Relaxed structures: Pca21 ZrO2(100) on I4/mmm Rb2CaH4(001)

4 cells of ZrO2(100) on 5 of Rb2CaH4(001), with [001] along [2-10]; the film is strained by −1.6% and −2.0% in the plane and +1.4% along its normal. The learned potential PET-MAD placed the film on the substrate, for up to three pairs of terminations. DFT then relaxed up to 6 Å on each side of the interface, with the rest of the substrate held and the rest of the film rigid, and the same atoms of each slab alone.

The strained slab of Pca21 ZrO2(100) alone (112 O and 56 Zr atoms), relaxed in r2SCAN+rVV10:
168
Lattice="4.459 8.918 0 -8.918 4.459 0 0 0 32" pbc="T T F"
O -0.45 2.82 6.907
O -4.209 5.755 6.945
O 2.478 7.995 6.948
O -6.065 8.524 6.931
O -2.68 9.514 6.906
O 0.622 10.753 6.928
O -7.384 3.918 7.099
O -0.694 6.144 7.1
Zr 1.132 3.586 7.846
Zr -1.098 10.275 7.846
Zr -2.118 2.213 7.861
Zr -5.766 4.904 7.887
Zr 0.923 7.135 7.887
Zr -4.346 8.906 7.863
Zr -2.473 5.932 8.008
Zr -4.702 12.624 8.009
O -2.518 4.006 8.595
O -7.013 6.29 8.586
O -0.328 8.518 8.585
O -4.75 10.699 8.594
O -1.005 0.919 9.042
O -5.506 3.179 9.024
O 1.184 5.409 9.024
O -3.234 7.605 9.037
O -4.433 5.418 9.532
O 2.253 7.649 9.533
O 0.048 3.219 9.588
O -2.185 9.906 9.588
O -3.357 1.791 9.741
O -5.583 8.483 9.743
O -1.371 6.183 9.876
O -3.599 12.873 9.875
Zr -3.724 3.725 10.442
Zr 2.964 5.957 10.443
Zr 0.715 1.52 10.463
Zr -1.515 8.207 10.462
Zr -0.238 4.809 10.817
Zr -4.677 7.016 10.803
Zr 2.011 9.246 10.803
Zr -2.468 11.497 10.817
O -6.399 5.897 11.333
O 0.289 8.126 11.333
O -1.942 3.677 11.366
O -4.172 10.368 11.367
O -0.692 0.864 11.843
O -5.138 3.081 11.825
O 1.551 5.311 11.825
O -2.922 7.552 11.842
O 0.414 3.092 12.127
O -4.047 5.324 12.118
O 2.64 7.554 12.118
O -1.816 9.78 12.127
O -0.807 5.831 12.623
O -5.266 8.061 12.623
O 1.423 10.29 12.623
O -3.036 12.52 12.623
Zr -1.347 2.6 13.144
Zr -5.806 4.829 13.144
Zr 0.883 7.059 13.144
Zr -3.576 9.288 13.144
Zr 1.833 3.797 13.484
Zr -2.626 6.027 13.484
Zr 4.062 8.256 13.484
Zr -0.397 10.486 13.484
O -2.595 3.94 14.006
O -7.053 6.169 14.006
O -0.365 8.399 14.006
O -4.824 10.628 14.006
O -1.062 1.058 14.565
O -5.521 3.288 14.565
O 1.167 5.517 14.565
O -3.292 7.747 14.565
O 0.052 3.289 14.738
O -4.407 5.519 14.738
O 2.282 7.748 14.738
O -2.177 9.978 14.738
O -1.481 6.169 15.297
O -5.94 8.398 15.297
O 0.748 10.628 15.297
O -3.711 12.857 15.297
Zr 0.718 1.567 15.817
Zr -3.741 3.797 15.817
Zr 2.948 6.026 15.817
Zr -1.511 8.256 15.817
Zr -0.233 4.83 16.158
Zr -4.692 7.06 16.158
Zr 1.997 9.289 16.158
Zr -2.462 11.519 16.158
O -1.922 3.604 16.681
O -6.381 5.834 16.681
O 0.308 8.063 16.681
O -4.151 10.293 16.681
O -0.687 0.875 17.238
O -5.146 3.105 17.238
O 1.543 5.334 17.238
O -2.916 7.564 17.238
O 0.43 3.105 17.412
O -4.029 5.335 17.412
O 2.659 7.564 17.412
O -1.8 9.794 17.412
O -0.807 5.831 17.97
O -5.266 8.061 17.97
O 1.423 10.29 17.97
O -3.036 12.52 17.97
Zr -1.347 2.6 18.491
Zr -5.806 4.829 18.491
Zr 0.883 7.059 18.491
Zr -3.576 9.288 18.491
Zr 1.833 3.797 18.831
Zr -2.626 6.027 18.831
Zr 4.062 8.256 18.831
Zr -0.397 10.486 18.831
O -2.595 3.94 19.353
O -7.053 6.169 19.353
O -0.365 8.399 19.353
O -4.824 10.628 19.353
O -1.059 1.049 19.863
O -5.518 3.278 19.863
O 1.17 5.508 19.863
O -3.289 7.737 19.863
O 0.064 3.274 20.152
O -4.395 5.503 20.152
O 2.294 7.733 20.152
O -2.165 9.962 20.152
O -1.429 6.205 20.61
O -5.888 8.435 20.61
O 0.8 10.664 20.61
O -3.659 12.894 20.61
Zr 0.713 1.541 21.186
Zr -3.746 3.771 21.186
Zr 2.943 6 21.186
Zr -1.516 8.23 21.186
Zr -0.264 4.834 21.496
Zr -4.723 7.063 21.496
Zr 1.965 9.293 21.496
Zr -2.494 11.522 21.496
O -1.957 3.774 22.103
O -6.416 6.004 22.103
O 0.273 8.233 22.103
O -4.186 10.463 22.103
O -0.76 0.889 22.467
O -5.219 3.119 22.467
O 1.469 5.348 22.467
O -2.99 7.578 22.467
O 0.344 3.128 22.969
O -4.115 5.358 22.969
O 2.574 7.587 22.969
O -1.885 9.817 22.969
O -3.066 1.631 23.255
O -7.525 3.86 23.255
O -0.836 6.09 23.255
O -5.295 8.319 23.255
Zr -1.418 2.554 23.948
Zr -5.877 4.784 23.948
Zr 0.812 7.013 23.948
Zr -3.647 9.243 23.948
Zr 1.869 3.764 24.134
Zr -2.589 5.994 24.134
Zr 4.099 8.223 24.134
Zr -0.36 10.453 24.134
O -2.092 4.173 24.908
O -6.551 6.402 24.908
O 0.138 8.632 24.908
O -4.321 10.861 24.908
O -0.845 0.969 25.099
O -5.304 3.199 25.099
O 1.385 5.428 25.099
O -3.074 7.658 25.099
